Relaxed surfaces of Ge4Te3Se (R3m)

Miller indices refer to the conventional cell with roughly a = 8.3 Å, c = 11.0 Å. A slab's termination, or an adsorbate's site, needn't be the most stable one. Unless it was free, the lattice is the bulk crystal's, which may come from another functional.

A (10-11) slab (12 Ge, 3 Se and 9 Te atoms), relaxed in r2SCAN+rVV10 with the first 8 atoms held:
24
Lattice="5.9611 0 0 -0.2714 5.9549 0 0 0 29.2683" pbc="T T F"
Te 2.632 0.328 13.079
Te 5.482 3.311 13.079
Ge 5.412 0.525 13.268
Ge 2.346 3.454 13.378
Se 2.447 3.358 15.98
Te 5.482 0.458 16.059
Ge 2.346 0.763 16.189
Ge 5.035 3.576 16.189
Te 2.716 0.233 7.182
Te 5.58 3.232 7.182
Ge 5.474 0.466 7.423
Ge 2.379 3.422 7.499
Ge 2.536 0.587 9.96
Se 2.609 3.203 10.044
Ge 5.219 3.394 9.96
Te 5.671 0.277 10.156
Te 2.462 0.482 19.188
Te 5.321 3.473 19.188
Ge 5.288 0.643 19.267
Ge 2.151 3.641 19.3
Se 2.363 3.438 21.844
Ge 2.265 0.864 21.922
Ge 4.929 3.653 21.922
Te 5.45 0.488 22.086

A (11-20) slab (12 Ge, 3 Se and 9 Te atoms), relaxed in r2SCAN+rVV10 with the first 12 atoms held:
24
Lattice="5.9611 0 0 0.5428 8.6029 0 0 0 26.6218" pbc="T T F"
Ge 3.072 2.201 11.139
Te 6.169 6.192 11.248
Te 5.897 1.891 11.256
Ge 3.343 6.502 11.365
Te 3.058 4.037 13.311
Ge 0.278 4.31 13.311
Se 3.243 8.232 13.311
Ge 0.655 8.534 13.311
Ge 3.343 6.502 15.257
Te 5.897 1.891 15.366
Te 6.169 6.192 15.374
Ge 3.072 2.201 15.483
Te 5.803 1.921 7.12
Ge 3.091 1.929 7.505
Ge 0.044 0.053 9.123
Te 3.342 8.29 9.088
Ge 0.318 3.827 9.23
Se 2.881 3.829 9.22
Ge 0.318 3.827 17.392
Se 2.881 3.829 17.402
Ge 0.044 0.053 17.499
Te 3.342 8.29 17.534
Ge 3.091 1.929 19.117
Te 5.803 1.921 19.502

A (10-11) slab (12 Ge, 3 Se and 9 Te atoms), relaxed in r2SCAN+rVV10 with the first 8 atoms held:
24
Lattice="5.9611 0 0 -0.2714 5.9549 0 0 0 29.5061" pbc="T T F"
Se 2.718 3.098 13.079
Te 5.753 0.198 13.159
Ge 2.618 0.503 13.289
Ge 5.306 3.317 13.289
Te 2.632 0.328 16.128
Te 5.482 3.311 16.128
Ge 5.412 0.525 16.316
Ge 2.346 3.454 16.427
Te 5.82 0.135 7.264
Ge 2.672 0.504 7.503
Se 2.779 3.041 7.526
Ge 5.308 3.263 7.503
Ge 5.661 0.287 10.067
Te 2.833 0.119 10.24
Te 5.7 3.12 10.24
Ge 2.543 3.266 10.176
Te 5.593 0.351 19.232
Ge 2.462 0.642 19.249
Se 2.524 3.284 19.201
Ge 5.161 3.466 19.249
Ge 2.259 3.537 21.826
Ge 5.388 0.548 21.978
Te 2.631 0.312 22.079
Te 5.498 3.313 22.079

A (10-14) slab (20 Ge, 5 Se and 15 Te atoms), relaxed in r2SCAN+rVV10 with the first 12 atoms held:
40
Lattice="8.2361 0 0 0 10.1669 0 0 0 26.555" pbc="T T F"
Se 0 1.742 11.729
Te 4.118 1.787 11.859
Ge 4.118 6.872 12.222
Ge 0 6.994 12.174
Te 2.063 8.624 13.118
Te 6.173 8.624 13.118
Ge 2.172 3.72 13.414
Ge 6.064 3.72 13.414
Se 4.118 5.237 14.251
Te 0 5.282 14.381
Ge 0 0.2 14.744
Ge 4.118 0.322 14.696
Ge 0 10.037 7.135
Ge 4.118 9.901 7.329
Te 2.079 1.469 7.956
Te 6.157 1.469 7.956
Ge 2.226 6.88 8.485
Ge 6.01 6.88 8.485
Te 0 8.358 9.371
Se 4.118 8.358 9.495
Ge 4.118 3.391 9.63
Ge 0 3.241 9.663
Te 2.054 5.069 10.571
Te 6.182 5.069 10.571
Ge 1.97 0.213 10.873
Ge 6.266 0.213 10.873
Te 2.05 1.943 15.673
Te 6.186 1.943 15.673
Ge 1.97 7.234 15.981
Ge 6.266 7.234 15.981
Se 0 8.767 16.73
Te 4.118 8.795 16.875
Ge 4.118 4.092 17.218
Ge 0 4.07 17.279
Te 2.046 5.639 18.24
Te 6.19 5.639 18.24
Ge 2.168 0.891 18.295
Ge 6.068 0.891 18.295
Se 4.118 2.334 19.092
Te 0 2.282 19.352

A (21-31) slab (16 Ge, 4 Se and 12 Te atoms), relaxed in r2SCAN+rVV10 with the first 12 atoms held:
32
Lattice="5.9611 0 0 0.8142 13.5454 0 0 0 24.817" pbc="T T F"
Se 3.514 11.94 11.033
Te 6.169 5.274 11.063
Ge 0.926 12.228 11.125
Ge 3.343 5.534 11.269
Te 3.058 2.594 12.373
Te 6.44 9.37 12.378
Ge 3.615 9.701 12.361
Ge 0.278 2.854 12.456
Se 3.243 6.59 13.648
Ge 0.655 6.878 13.74
Te 6.712 13.47 13.679
Ge 3.072 0.184 13.884
Te 6.228 6.549 7.134
Ge 3.554 6.371 7.46
Ge 0.613 4.151 8.547
Te 6.338 10.743 8.487
Se 3.161 4.093 8.642
Ge 3.664 10.732 8.81
Ge 6.431 8.184 9.404
Te 3.309 8.014 9.682
Ge 3.314 1.647 9.823
Te 5.977 1.224 9.868
Ge 0.774 10.78 14.738
Te 3.486 10.647 14.96
Te 6.089 3.915 15.154
Ge 3.237 3.925 15.315
Ge 3.496 7.745 15.99
Ge 0.49 1.33 16.136
Se 2.988 1.362 16.101
Te 6.231 7.934 16.352
Ge 0.468 5.456 17.467
Te 3.174 5.286 17.662
